Relaxed structures: amorphous SiO2/HfO2 with an oxide layer of 50% Li and 50% Tm

Each slab has the added oxide between SiO2 below and HfO2 above. Learned potentials melted, quenched and relaxed it. DFT then relaxed only its middle, for up to 12 steps.

A slab (Hf24Li4O104Si24Tm4), relaxed in r2SCAN:
160
Lattice="10.5 0 0 0 10.5 0 0 0 29" pbc="T T F"
O 6.931 1.698 5.495
O 6.355 4.455 5.724
O 7.755 9.486 5.719
O 8.863 3.273 5.844
O 6.727 7.056 5.994
Si 7.271 3.165 6.139
O 9.401 7.14 6.082
Si 6.895 0.259 6.296
O 0.881 2.665 6.332
O 5.298 10.439 6.298
O 4.234 6.1 6.409
Si 8.002 7.991 6.38
Si 5.842 5.8 6.54
O 1.516 6.285 6.547
O 3.029 1.208 6.916
O 3.01 3.944 6.939
Si 10.006 3.238 6.981
Si 2.876 5.554 7.132
Si 10.464 6.344 7.088
Si 2.219 2.569 7.251
O 10.113 4.796 7.427
Si 4.367 0.51 7.502
O 7.133 3.147 7.751
O 7.339 0.576 7.855
O 8.03 8.326 7.965
O 6.109 5.636 8.127
O 9.803 2.257 8.299
O 5.075 1.674 8.404
O 10.271 7.116 8.512
O 4.183 9.731 8.464
Si 6.678 1.872 8.622
O 2.779 5.827 8.732
O 1.797 2.549 8.83
Si 8.895 7.682 9.17
O 0.612 0.089 9.343
Si 0.476 1.706 9.313
Si 6.526 6.22 9.549
O 5.981 7.733 9.498
Si 4.794 8.827 9.681
O 8.119 6.423 9.819
Si 2.447 6.844 10.08
O 1.321 8.062 10.122
O 6.844 2.463 10.171
O 9.32 8.808 10.229
O 3.713 7.83 10.318
Si 0.388 9.343 10.433
O 6.115 5.085 10.633
O 5.435 10.002 10.56
O 0.234 2.171 10.837
O 2.145 5.808 11.249
Si 6.384 3.594 11.284
Li 3.343 4.355 11.609
O 0.369 9.876 11.921
Li 0.428 5.968 11.991
Si 5.873 9.983 12.117
O 5.076 3.356 12.19
O 7.182 0.377 12.34
Si 0.528 2.75 12.29
O 10.249 4.167 12.364
O 7.532 3.762 12.514
O 6.079 8.459 12.602
O 2.095 3.042 12.689
O 4.511 0.108 12.825
Tm 9.156 0.082 12.946
O 8.865 6.058 13.033
Si 8.871 4.476 13.22
O 10.383 1.813 13.41
Tm 7.378 7.341 13.7
Si 2.603 3.177 14.25
Tm 5.649 3.659 14.318
O 8.491 9.051 14.252
Si 4.26 0.449 14.353
O 3.789 2.055 14.498
O 3.496 4.527 14.486
O 8.941 3.854 14.713
O 6.223 5.69 14.76
O 8.389 1.107 14.973
O 3.023 10.177 15.029
O 5.619 0.244 15.164
O 1.389 3.297 15.303
Hf 9.979 2.209 15.499
Hf 7.424 10.022 15.608
O 0.603 0.515 15.746
O 6.754 7.928 15.817
Si 5.783 6.609 16.039
O 0.997 6.658 15.963
Hf 2.591 5.59 16.139
O 4.19 6.795 16.053
Si 2.022 0.016 16.246
O 5.611 3.107 16.377
O 2.025 9.227 17.232
O 8.45 9.728 17.333
O 2.608 1.111 17.373
O 9.365 2.023 17.457
O 6.31 6.127 17.498
O 2.973 4.181 17.679
O 5.747 0.974 17.848
Hf 4.249 2.439 17.761
O 9.309 6.888 17.834
Hf 0.695 7.711 17.751
Tm 7.284 2.588 17.91
O 2.412 6.693 17.961
Li 3.884 8.03 18.052
O 5.679 8.675 18.077
Hf 7.52 8.021 18.161
Li 0.339 2.608 18.483
O 7.861 4.314 18.94
O 5.376 3.512 18.988
O 0.481 4.308 18.997
O 0.309 9.369 19.019
Hf 9.213 0.192 19.202
Hf 2.199 0.018 19.253
Hf 2.257 5.298 19.335
Hf 5.942 5.322 19.338
Hf 9.39 5.463 19.311
Hf 5.577 10.21 19.361
O 3.727 9.325 19.516
O 3.856 1.413 19.665
O 7.682 1.477 19.73
O 0.665 6.716 19.735
O 7.61 9.377 19.653
O 0.532 1.312 19.757
O 4.14 6.187 19.756
O 7.538 6.691 19.798
O 2.313 0.21 21.413
O 5.816 0.211 21.412
O 9.311 0.205 21.41
O 2.308 5.459 21.411
O 5.814 5.462 21.408
O 9.317 5.454 21.409
O 2.314 2.736 21.601
O 5.813 2.737 21.599
O 9.313 2.73 21.605
O 2.314 7.986 21.602
O 5.813 7.987 21.6
O 9.315 7.982 21.601
Hf 0.564 1.617 21.893
Hf 4.063 1.62 21.894
Hf 7.562 1.617 21.895
Hf 0.563 6.865 21.895
Hf 4.062 6.871 21.891
Hf 7.562 6.869 21.889
Hf 2.313 4.203 22.992
Hf 5.813 4.204 22.99
Hf 9.313 4.202 22.993
Hf 2.314 9.453 22.994
Hf 5.814 9.454 22.993
Hf 9.313 9.451 22.993
O 0.561 0.242 23.365
O 4.064 0.245 23.364
O 7.564 0.244 23.369
O 0.565 3.052 23.419
O 4.064 3.054 23.419
O 7.56 3.055 23.419
O 0.561 5.493 23.369
O 4.062 5.495 23.361
O 7.563 5.496 23.361
O 0.564 8.302 23.421
O 4.064 8.303 23.421
O 7.562 8.303 23.416

A slab (Hf24Li4O104Si24Tm4), relaxed in r2SCAN:
160
Lattice="10.5 0 0 0 10.5 0 0 0 28" pbc="T T F"
O 0.493 5.216 5.012
O 2.573 7.153 5.2
O 10.473 7.84 5.455
O 10.097 2.412 5.615
Si 1.056 6.641 5.638
O 5.292 7.533 5.72
O 3.752 9.564 5.752
O 7.954 8.522 5.865
Si 0.107 3.94 6.004
O 7.368 5.939 6.08
Si 3.743 7.962 6.052
O 5.491 1.182 6.218
Si 6.806 7.455 6.335
O 10.063 10.273 6.342
Si 9.496 8.738 6.407
O 2.925 1.389 6.491
Si 4.159 0.345 6.644
Si 9.605 1.288 6.724
O 1.523 3.655 6.708
O 8.011 1.134 6.752
O 6.892 3.44 6.872
O 9.396 4.462 6.942
Si 6.64 1.864 7.149
Si 7.82 4.749 7.105
O 1.114 6.364 7.23
Si 2.595 2.684 7.381
O 3.295 7.754 7.616
O 3.906 3.559 7.701
O 6.683 7.696 7.947
O 9.544 8.254 7.968
O 10.08 1.79 8.218
O 5.128 5.672 8.169
O 4.412 10.347 8.18
Si 2.109 6.927 8.362
O 7.615 5.301 8.624
O 6.284 1.548 8.715
O 2.072 2.208 8.818
Si 4.027 4.717 8.822
Si 6.416 6.373 8.832
O 2.718 5.613 9.132
Si 10.497 8.813 9.219
O 0.75 10.265 9.16
Si 0.717 1.399 9.265
Si 5.322 0.424 9.43
O 1.235 7.78 9.406
O 4.862 4.213 10.136
O 6.191 9.887 10.257
O 9.449 8.827 10.443
O 6.212 6.488 10.459
Li 7.378 8.545 10.534
O 4.311 1.067 10.567
O 0.239 1.957 10.702
Si 5.618 5.147 11.253
O 2.008 0.61 11.931
Si 3.447 1.357 11.901
O 3.149 2.97 11.978
Si 0.552 1.278 12.142
O 6.767 4.395 12.115
Si 9.407 9.087 12.09
O 4.368 5.406 12.276
O 9.943 0.12 12.407
O 7.037 1.77 12.426
O 7.85 9.046 12.398
Tm 6.102 10.271 12.461
O 4.56 8.741 12.569
O 10.346 8.009 12.759
Si 3.797 4.058 12.98
O 4.238 0.875 13.199
Si 6.692 3.122 13.196
O 0.375 2.285 13.4
Li 8.843 1.322 13.532
O 5.086 3.335 13.748
Si 4.146 8.203 13.98
O 2.79 4.372 14.194
Tm 0.944 7.074 14.189
O 2.997 7.11 14.283
O 7.601 3.131 14.552
O 6.237 0.495 14.73
O 5.553 7.822 14.757
O 3.464 9.384 14.985
Hf 1.111 3.227 15.064
O 0.44 5.246 15.159
Hf 4.326 0.727 15.311
O 2.812 2.056 15.348
O 9.155 0.505 15.448
O 5.394 5.315 15.506
Hf 4.105 3.876 15.89
O 0.746 8.394 15.87
Hf 7.458 1.469 16.001
Si 5.712 6.812 16.002
Li 7.758 4.647 16.081
O 5.321 2.349 16.445
O 10.419 3.122 16.618
O 7.145 6.783 16.691
O 2.235 4.037 16.814
Hf 2.638 8.585 16.795
Hf 10.115 9.924 16.874
O 4.609 7.394 17.126
Hf 0.627 5.388 17.207
O 3.993 10.259 17.202
O 6.878 10.479 17.232
O 7.598 3.111 17.401
Li 5.567 9.171 17.632
O 2.091 6.743 17.672
O 1.488 10.072 17.654
O 4.382 4.459 17.839
O 9.265 5.389 17.836
O 9.074 8.754 18.092
O 9.344 0.903 18.166
Tm 9.54 3.074 18.546
Hf 5.896 3.197 18.497
Tm 7.903 6.809 18.644
O 4.067 1.966 18.804
Hf 3.034 0.238 18.948
Hf 2.662 3.483 18.863
Hf 7.807 10.28 18.909
O 0.825 4.425 18.999
Hf 3.834 6.662 18.966
O 3.192 8.607 19.051
O 1.547 1.677 19.278
O 6.484 5.081 19.256
O 6.592 8.59 19.265
O 6.715 1.527 19.359
O 3.134 5.105 19.865
O 4.887 3.331 20.881
O 10.139 3.326 20.871
O 4.887 6.827 20.882
O 10.136 6.825 20.872
O 4.887 10.327 20.879
O 10.138 10.325 20.875
O 2.168 3.323 21.076
O 7.418 3.324 21.067
O 2.168 6.826 21.077
O 7.414 6.822 21.073
O 2.167 10.324 21.079
O 7.417 10.323 21.066
Hf 1.055 1.573 21.361
Hf 6.302 1.573 21.357
Hf 1.055 5.074 21.357
Hf 6.3 5.071 21.364
Hf 1.054 8.573 21.36
Hf 6.302 8.574 21.359
Hf 3.64 3.324 22.468
Hf 8.89 3.321 22.456
Hf 3.64 6.824 22.469
Hf 8.891 6.82 22.458
Hf 3.641 10.324 22.467
Hf 8.888 10.322 22.457
O 4.937 1.577 22.833
O 10.186 1.576 22.831
O 4.937 5.074 22.843
O 10.186 5.071 22.828
O 4.939 8.576 22.838
O 10.187 8.57 22.831
O 2.495 1.574 22.892
O 7.744 1.571 22.88
O 2.494 5.074 22.888
O 7.745 5.069 22.886
O 2.496 8.574 22.892
O 7.746 8.575 22.881

A slab (Hf24Li4O104Si24Tm4), relaxed in r2SCAN:
160
Lattice="10.5 0 0 0 10.5 0 0 0 28" pbc="T T F"
O 1.396 0.926 5.177
O 4.021 1.155 5.218
O 2.792 8.955 5.224
O 6.609 2.054 5.372
O 0.823 3.657 5.482
Si 2.76 0.124 5.637
O 9.337 1.757 5.624
O 4.731 3.863 5.747
O 4.261 6.503 5.674
Si 0.438 2.083 5.867
Si 5.057 2.26 5.905
O 1.676 6.366 6.071
Si 2.963 7.455 6.054
O 9.622 5.495 6.283
Si 7.914 2.068 6.377
Si 0.707 5.04 6.421
Si 5.08 5.308 6.472
O 6.716 5.609 6.485
O 8.079 3.522 7.081
Si 8.201 5.135 7.054
O 2.84 0.066 7.256
O 0.707 1.94 7.449
O 5.08 1.998 7.518
O 3.342 8.028 7.531
O 7.493 1.018 7.568
O 5.368 9.921 7.831
O 1.086 4.467 7.933
O 4.499 5.243 8.001
Si 3.788 9.513 8.025
Si 6.01 0.874 8.247
O 8.447 5.785 8.511
Si 0.792 3.009 8.652
Li 7.544 3.111 9.045
O 9.854 3.63 9.291
Li 2.223 5.833 9.374
Si 5.027 4.998 9.57
O 3.483 9.517 9.602
O 5.856 3.663 9.72
Si 9.39 5.15 9.746
O 5.934 0.895 9.807
O 1.681 2.531 9.868
O 5.928 6.255 10.043
O 0.279 5.888 10.202
O 3.64 5.064 10.497
O 2.148 7.436 10.473
O 8.055 2.477 10.579
O 7.6 8.027 10.764
O 8.359 5.398 10.947
Si 2.991 8.8 10.965
O 8.951 10.478 10.986
Si 7.122 6.508 11.111
O 10.085 8.217 11.113
Si 0.728 7.135 11.225
Tm 6.043 2.18 11.374
Si 8.874 1.52 11.527
Si 1.476 2.486 11.522
Si 8.709 8.964 11.507
O 10.407 2.071 11.847
O 1.91 9.588 11.786
O 4.244 8.326 11.9
O 1.838 4.04 12.027
Si 3.429 4.542 12.095
O 2.539 1.597 12.234
O 4.665 3.552 12.325
O 7.759 1.482 12.74
O 6.754 6.258 12.651
O 0.941 6.727 12.789
O 8.313 8.951 13.076
O 5.863 10.031 13.074
Li 5.655 4.858 13.302
O 3.534 5.579 13.363
Si 4.731 8.931 13.354
Tm 1.848 0.12 13.582
Li 0.65 4.632 13.581
O 0.417 9.155 14.071
Hf 7.5 0.08 14.232
Si 0.513 7.588 14.2
O 3.459 9.452 14.194
Tm 7.659 7.178 14.386
O 5.263 7.71 14.409
O 0.793 2.958 14.598
O 9.695 6.808 14.638
O 9.227 1.031 14.799
O 6.189 3.963 14.849
O 8.842 3.676 15.064
Hf 3.625 6.615 15.142
Si 9.889 2.418 15.237
O 1.783 7.349 15.293
O 5.951 0.839 15.368
O 3.295 2.437 15.595
O 7.577 8.972 15.562
Si 7.503 4.152 15.825
Hf 5.187 2.528 15.941
O 7.472 5.717 16.27
O 3.482 5.072 16.464
Hf 1.776 3.346 16.561
O 10.48 2.203 16.745
O 0.63 4.954 16.685
Tm 5.651 9.398 16.909
O 0.267 9.816 16.935
O 3.555 10.219 16.913
O 7.14 3.16 17.043
O 4.047 7.602 16.968
Hf 2.051 8.902 17.208
O 7.501 0.219 17.333
Hf 8.808 9.057 17.307
O 9.419 7.235 17.798
O 5.053 2.231 17.944
O 6.987 8.042 17.971
O 1.976 2.105 18.205
Hf 3.631 6.017 18.332
O 1.865 7.285 18.327
Hf 0.115 0.989 18.445
Hf 0.271 5.862 18.359
Hf 7.42 6.17 18.361
Hf 3.636 0.924 18.519
Hf 7.185 1.643 18.557
O 5.545 5.369 18.754
O 9.033 2.087 18.889
O 2.115 4.801 18.905
O 8.989 4.978 18.94
O 1.976 10.066 18.928
O 5.388 10.291 18.913
O 9.265 9.954 19.006
O 0.266 0.856 20.564
O 3.776 0.856 20.566
O 7.266 0.856 20.567
O 0.271 6.107 20.564
O 3.774 6.105 20.565
O 7.268 6.106 20.565
O 0.271 3.576 20.753
O 3.772 3.575 20.755
O 7.275 3.576 20.757
O 0.266 8.827 20.767
O 3.77 8.826 20.764
O 7.264 8.825 20.766
Hf 2.022 4.69 21.042
Hf 5.523 4.693 21.042
Hf 9.022 4.691 21.043
Hf 2.018 9.938 21.048
Hf 5.518 9.943 21.053
Hf 9.015 9.939 21.05
Hf 0.269 2.103 22.147
Hf 3.77 2.104 22.149
Hf 7.27 2.105 22.151
Hf 0.267 7.35 22.153
Hf 3.769 7.351 22.153
Hf 7.265 7.35 22.154
O 2.018 0.804 22.52
O 5.519 0.808 22.53
O 9.016 0.805 22.523
O 2.018 6.051 22.52
O 5.519 6.053 22.524
O 9.019 6.053 22.522
O 2.019 3.246 22.567
O 9.023 3.248 22.573
O 5.521 3.25 22.568
O 2.018 8.494 22.576
O 5.515 8.497 22.582
O 9.014 8.494 22.578

A slab (Hf24Li4O104Si24Tm4), relaxed in r2SCAN:
160
Lattice="10.5 0 0 0 10.5 0 0 0 28" pbc="T T F"
O 1.267 0.123 5.146
O 6.557 0.323 5.34
O 2.345 2.781 5.318
O 0.49 7.967 5.25
O 9.202 10.196 5.387
O 3.813 0.568 5.458
O 9.549 5.747 5.638
O 5.148 8.707 5.747
Si 0.176 9.542 5.718
Si 2.338 1.19 5.775
O 1.743 5.409 5.803
O 7.135 4.186 5.964
O 4.388 4.452 6.031
Si 0.481 6.482 6.036
Si 5.132 10.328 6.003
O 7.004 6.656 6.059
Si 2.765 4.144 6.173
Si 8.097 5.47 6.339
Si 7.849 10.387 6.271
Si 6.256 7.944 6.678
Si 5.749 4.013 6.854
O 7.51 8.94 6.942
O 0.181 9.492 7.332
O 1.971 1.234 7.359
O 5.652 2.505 7.408
O 7.8 0.941 7.533
O 5.297 0.058 7.629
O 0.517 6.892 7.61
O 2.685 3.723 7.743
O 8.501 5.274 7.915
O 5.387 7.601 8.009
Si 6.307 1.23 8.18
O 5.978 4.854 8.245
O 2.99 6.37 8.378
Si 0.326 8.301 8.4
Si 2.272 2.344 8.489
Si 4.219 7.159 9.022
O 0.943 3.022 9.118
Tm 1.406 5.124 9.141
Si 7.365 5.093 9.093
O 9.393 8.165 9.184
O 3.26 1.857 9.647
O 1.347 8.399 9.619
O 3.862 8.651 9.642
O 6.675 1.399 9.729
O 7.506 6.451 9.933
O 7.727 3.801 10.002
O 4.721 6.271 10.299
Si 8.684 7.453 10.479
Si 2.585 8.898 10.561
Si 7.576 2.358 10.714
O 2.341 5.204 10.935
O 2.264 10.392 11.001
Si 2.719 1.427 11.145
O 9.07 1.772 11.189
O 4.697 3.891 11.286
Si 3.91 5.298 11.315
O 9.796 6.645 11.328
O 7.871 8.618 11.375
O 1.389 2.216 11.628
O 2.679 8.008 11.918
O 6.663 2.317 12.043
O 4.012 1.533 12.095
Si 10.361 2.518 12.123
Li 1.159 6.757 12.133
O 9.948 4.046 12.225
Si 5.097 2.741 12.369
O 5.293 8.147 12.354
Si 6.886 8.019 12.631
O 3.946 5.932 12.82
O 7.464 6.551 12.842
Tm 8.853 10.441 12.883
Si 3.907 7.569 12.981
Hf 9.32 5.677 13.244
O 10.214 1.728 13.521
O 10.147 9.14 13.549
O 7.119 9.184 13.76
O 5.038 3.196 13.853
O 0.485 6.395 13.854
O 3.545 7.84 14.478
O 8.209 0.852 14.694
Li 3.023 5.867 14.852
O 8.923 4.045 15.037
O 8.655 6.507 15.152
Tm 10.36 8.047 15.26
Hf 9.454 2.134 15.534
Hf 7.028 10.02 15.648
Tm 4.943 3.167 15.906
Li 1.922 0.621 15.99
Si 8.235 5.204 16.006
Li 3.121 8.667 15.993
O 3.77 4.895 16.26
O 1.331 9.159 16.347
O 8.758 9.273 16.307
O 6.258 1.21 16.429
O 6.678 4.831 16.354
O 3.416 1.686 16.467
O 0.582 1.746 16.58
O 6.39 8.823 17.145
O 1.305 5.368 17.152
O 8.673 1.853 17.396
O 8.752 5.367 17.529
O 3.433 8.748 17.804
Hf 3.156 5.304 18.041
O 5.139 3.082 18.125
O 10.188 7.588 18.102
Hf 8.592 8.845 18.256
Hf 1.395 8.864 18.321
Hf 3.568 1.716 18.375
Hf 6.746 1.726 18.365
Hf 6.661 5.345 18.428
O 4.917 6.426 18.435
Hf 0.005 1.668 18.511
Hf 0.063 5.499 18.585
Hf 5.142 8.741 18.644
O 10.128 10.123 18.63
O 4.988 0.32 18.752
O 2.073 0.348 18.913
O 10.281 3.566 18.885
O 2.634 3.533 18.965
O 2.076 6.916 19.029
O 7.511 7.14 19.012
O 7.554 10.455 19.042
O 7.418 3.571 19.061
O 0.937 1.802 20.619
O 6.183 1.808 20.624
O 0.929 5.306 20.623
O 6.181 5.302 20.609
O 0.93 8.796 20.625
O 6.184 8.797 20.617
O 3.461 1.8 20.818
O 8.71 1.804 20.812
O 3.455 5.302 20.811
O 8.708 5.304 20.822
O 3.458 8.8 20.812
O 8.709 8.805 20.825
Hf 2.346 0.05 21.104
Hf 7.597 0.054 21.108
Hf 2.345 3.551 21.102
Hf 7.594 3.555 21.103
Hf 2.34 7.051 21.106
Hf 7.596 7.053 21.103
Hf 4.929 1.801 22.207
Hf 10.181 1.804 22.201
Hf 4.931 5.301 22.194
Hf 10.179 5.303 22.21
Hf 4.929 8.799 22.2
Hf 10.181 8.803 22.211
O 3.783 0.049 22.631
O 0.974 0.053 22.574
O 6.223 0.051 22.575
O 9.034 0.06 22.636
O 0.974 3.555 22.574
O 3.783 3.553 22.628
O 6.223 3.558 22.575
O 9.032 3.552 22.631
O 6.222 7.048 22.57
O 0.973 7.054 22.584
O 3.782 7.051 22.627
O 9.031 7.054 22.636

A slab (Hf24Li4O104Si24Tm4), relaxed in r2SCAN:
160
Lattice="10.5 0 0 0 10.5 0 0 0 28" pbc="T T F"
O 7.506 3.908 5.007
O 5.923 6.235 5.197
O 10.264 2.8 5.285
Si 8.931 3.667 5.794
O 4.933 3.802 5.841
Si 6.281 4.722 5.769
O 3.517 6.931 5.826
O 5.306 8.948 5.839
O 1.143 0.468 5.915
O 2.437 2.69 5.921
O 4.754 1.205 6.133
O 9.44 5.187 6.103
Si 5.055 7.336 6.063
Si 0.943 2.064 6.2
O 1.452 8.335 6.321
Si 3.985 2.627 6.47
O 1.377 5.684 6.646
Si 2.263 7.018 6.829
Si 4.836 10.209 6.798
Si 1.723 9.815 6.9
O 8.547 2.899 7.176
O 3.308 9.922 7.225
O 6.855 5.044 7.258
Si 10.419 5.594 7.325
O 5.298 7.05 7.65
O 0.447 2.175 7.77
O 3.798 2.827 8.074
O 10.167 6.987 8.101
O 5.816 10.239 8.103
Si 6.586 6.3 8.242
O 7.691 7.498 8.307
O 1.031 9.946 8.322
Si 9.658 3 8.355
O 2.628 7.058 8.41
O 10.247 4.505 8.507
Si 9.089 7.599 9.146
O 3.486 0.563 9.507
Si 3.756 2.173 9.527
Si 5.134 0.18 9.598
Li 4.98 7.963 9.593
O 9.332 2.227 9.744
O 9.539 9.061 9.666
O 5.392 1.845 9.804
O 6.455 5.822 9.802
Si 0.624 9.539 9.831
Si 2.386 6.976 10.014
O 1.726 5.534 10.287
O 2.849 3.127 10.428
O 8.883 6.64 10.442
O 1.358 8.198 10.372
O 5.424 9.493 10.588
O 8.138 4.071 10.674
O 3.768 7.229 10.742
Li 6.459 2.881 10.86
Si 7.717 5.617 10.87
O 0.758 0.181 10.994
Si 9.344 3.051 11.17
Si 1.854 4.204 11.214
O 0.291 3.7 11.349
O 3.169 10.33 12.248
O 6.207 1.847 12.269
Si 1.74 0.52 12.386
O 7.398 5.63 12.415
Tm 4.239 8.537 12.434
O 8.816 2.302 12.512
Li 9.71 10.238 12.497
O 2.514 4.65 12.598
O 1.996 2.07 12.77
Li 4.687 0.897 13.007
Si 7.435 1.581 13.201
O 8.051 0.045 13.274
O 5.386 6.9 13.387
O 7.751 7.947 13.511
O 0.756 10.435 13.542
Si 6.941 6.534 13.682
O 5.624 9.667 13.691
O 2.914 7.897 14.128
Si 7.154 9.379 14.075
Hf 2.707 3.44 14.159
O 4.254 2.119 14.557
O 6.948 1.897 14.745
O 6.964 5.764 15.087
O 0.575 6.039 15.184
Hf 1.22 7.845 15.17
O 1.095 3.115 15.279
Tm 4.521 6.839 15.303
O 3.611 4.826 15.358
Tm 0.534 0.899 15.519
Si 5.519 2.01 15.572
O 10.32 9.216 15.554
O 7.496 9.417 15.624
O 5.648 3.332 16.531
O 8.909 3.487 16.59
Hf 0.18 4.554 16.552
O 5.242 0.858 16.736
O 5.102 8.402 16.745
O 9.377 0.831 16.838
O 2.33 8.108 16.815
O 2.169 0.548 16.881
Hf 7.353 4.701 17.043
O 9.063 5.871 17.049
Hf 8.886 9.463 17.006
O 5.432 5.869 17.191
Hf 3.84 4.594 17.425
O 2.003 5.407 17.354
Hf 3.747 9.725 17.404
O 0.662 3.089 18.009
O 10.287 8.368 18.073
O 7.52 8.324 18.221
O 3.736 2.95 18.449
Tm 9.101 2.114 18.524
Hf 5.673 7.399 18.539
Hf 1.963 1.702 18.63
Hf 5.714 1.875 18.605
O 7.145 3.287 18.566
Hf 2.04 7.023 18.608
Hf 9.075 6.965 18.709
O 3.782 8.386 18.907
O 3.85 0.51 19.036
O 7.258 0.686 19.026
O 7.229 5.902 19.015
O 3.745 5.851 19.079
O 0.333 0.711 19.176
O 0.326 5.96 19.16
O 2.051 1.815 20.75
O 5.552 1.819 20.75
O 2.05 7.063 20.734
O 5.548 7.067 20.733
O 9.054 7.063 20.737
O 9.052 1.814 20.751
O 2.051 4.533 20.934
O 5.553 4.538 20.937
O 9.055 4.533 20.932
O 2.05 9.788 20.941
O 5.553 9.791 20.944
O 9.051 9.787 20.941
Hf 0.301 0.402 21.232
Hf 3.801 0.402 21.232
Hf 7.303 0.403 21.234
Hf 0.303 5.65 21.216
Hf 3.801 5.649 21.215
Hf 7.305 5.649 21.213
Hf 2.052 3.065 22.332
Hf 5.553 3.067 22.331
Hf 9.054 3.067 22.331
Hf 2.05 8.309 22.323
Hf 5.551 8.309 22.323
Hf 9.051 8.311 22.324
O 0.305 1.768 22.708
O 3.803 1.768 22.707
O 7.303 1.77 22.709
O 3.801 4.21 22.748
O 7.305 4.212 22.746
O 0.305 7.013 22.692
O 3.8 7.012 22.691
O 7.3 7.015 22.687
O 0.302 4.212 22.75
O 0.299 9.455 22.754
O 3.8 9.454 22.752
O 7.302 9.455 22.756

A slab (Hf24Li4O104Si24Tm4), relaxed in r2SCAN:
160
Lattice="10.5 0 0 0 10.5 0 0 0 28" pbc="T T F"
O 0.204 5.249 5.108
O 2.096 7.242 5.242
O 9.776 2.42 5.363
O 7.37 8.236 5.447
O 7.091 1.838 5.509
O 10 7.893 5.464
O 4.869 7.239 5.578
O 8.949 10.359 5.572
Si 0.604 6.722 5.729
Si 10.411 3.842 5.945
Si 8.625 1.405 5.995
Si 8.78 8.806 6.045
O 4.255 3.054 6.114
Si 3.409 7.758 6.086
O 3.461 9.398 6.111
Si 6.324 7.329 6.299
Si 5.748 2.313 6.396
O 1.421 3.504 6.528
O 7.015 5.874 6.489
O 5.224 0.851 6.918
O 9.135 4.276 6.858
Si 2.862 2.906 7.035
Si 3.783 0.12 7.142
O 2.651 1.291 7.104
O 6.499 3.457 7.268
Si 7.624 4.631 7.312
O 0.657 6.54 7.346
O 8.755 1.414 7.638
O 3.221 7.095 7.564
O 8.639 8.682 7.694
O 6.136 8.044 7.763
Si 1.826 6.92 8.388
O 3.176 3.6 8.493
O 3.758 9.966 8.603
Si 7.291 8.768 8.653
O 7.843 4.937 8.876
O 7.026 10.352 8.901
Si 8.243 1.036 9.116
O 1.689 8.216 9.346
O 1.78 5.641 9.434
O 0.883 2.797 9.489
Si 2.054 3.936 9.628
O 7.596 2.378 9.714
Si 2.708 9.535 9.808
O 9.618 0.758 9.97
O 1.725 0.284 10.073
O 7.469 8.094 10.09
Si 7.739 3.926 10.184
Si 0.573 1.42 10.432
Li 4.882 7.484 10.66
O 9.148 4.317 10.899
O 3.537 8.783 10.962
O 2.685 3.948 11.059
O 6.572 4.048 11.31
Tm 1.982 6.852 11.501
Si 7.602 7.909 11.721
Li 4.432 4.037 11.76
O 3.95 6.118 11.908
O 8.774 6.804 11.9
O 0.705 1.871 11.96
O 6.176 7.221 12.044
Si 9.433 5.315 12.167
O 0.548 5.389 12.309
O 1.113 8.56 12.313
O 7.616 9.329 12.512
Tm 1.812 3.401 12.928
Li 4.167 9.191 12.936
O 7.455 1.501 13.047
Si 5.119 6.411 13.019
O 3.814 2.944 13.275
Hf 7.016 3.527 13.302
O 8.697 4.541 13.404
Si 6.938 0.016 13.508
O 5.307 0.061 13.557
O 5.76 5.092 13.658
Si 0.651 8.804 13.81
O 4.535 7.487 14.052
O 10.033 7.631 14.099
O 0.19 10.171 14.528
Li 10.35 1.468 14.691
Tm 4.435 1.732 14.793
O 1.977 8.577 14.799
O 2.02 5.576 14.856
O 0.807 3.26 14.973
O 7.341 10.101 15.068
O 6.496 2.789 15.155
O 2.511 1.001 15.487
Si 9.477 7.13 15.505
Si 0.864 4.761 15.588
O 7.881 7.032 15.65
Tm 3.247 7.11 15.667
O 9.977 5.584 15.811
Hf 1.478 9.994 16.298
O 3.791 3.193 16.564
O 10.228 8.103 16.619
O 5.359 0.949 16.827
O 0.17 1.14 16.763
O 5.384 8.022 16.828
Hf 6.63 9.803 16.868
Hf 1.935 2.444 17.065
Hf 6.794 2.694 17.095
O 1.113 4.386 17.185
O 6.086 4.66 17.156
Hf 6.847 6.532 17.299
O 2.735 8.629 17.28
O 7.756 0.809 17.723
O 8.64 3.218 17.689
O 3.44 6.13 17.68
O 2.439 0.621 17.95
O 7.717 8.495 17.995
Hf 4.286 4.431 18.279
O 8.493 6.067 18.304
Hf 9.589 1.197 18.413
Hf 9.956 4.632 18.439
Hf 4.164 7.952 18.494
Hf 9.578 7.966 18.522
Hf 4.223 1.163 18.552
O 3.02 2.929 18.841
O 5.647 2.741 18.887
O 5.204 9.796 18.89
O 10.422 9.832 18.871
O 0.3 2.765 18.99
O 0.368 6.398 19.013
O 5.571 6.428 19.012
O 4.332 1.074 20.611
O 9.584 1.075 20.61
O 4.332 4.574 20.613
O 9.583 4.573 20.608
O 4.333 8.073 20.609
O 9.582 8.079 20.61
O 1.611 1.078 20.805
O 6.861 1.071 20.81
O 1.611 4.577 20.807
O 6.859 4.57 20.807
O 1.61 8.079 20.802
O 6.86 8.075 20.808
Hf 0.497 2.827 21.093
Hf 5.745 2.821 21.096
Hf 0.497 6.329 21.09
Hf 5.746 6.323 21.095
Hf 0.494 9.828 21.091
Hf 5.746 9.824 21.096
Hf 3.08 1.075 22.196
Hf 8.334 1.073 22.198
Hf 3.082 4.576 22.198
Hf 8.333 4.572 22.194
Hf 3.08 8.077 22.193
Hf 8.333 8.076 22.196
O 1.935 2.828 22.622
O 4.377 2.824 22.57
O 7.186 2.824 22.623
O 9.628 2.827 22.566
O 1.937 6.328 22.617
O 4.379 6.328 22.569
O 7.188 6.322 22.618
O 9.629 6.328 22.563
O 1.93 9.828 22.621
O 4.371 9.824 22.564
O 7.182 9.824 22.629
O 9.624 9.828 22.566
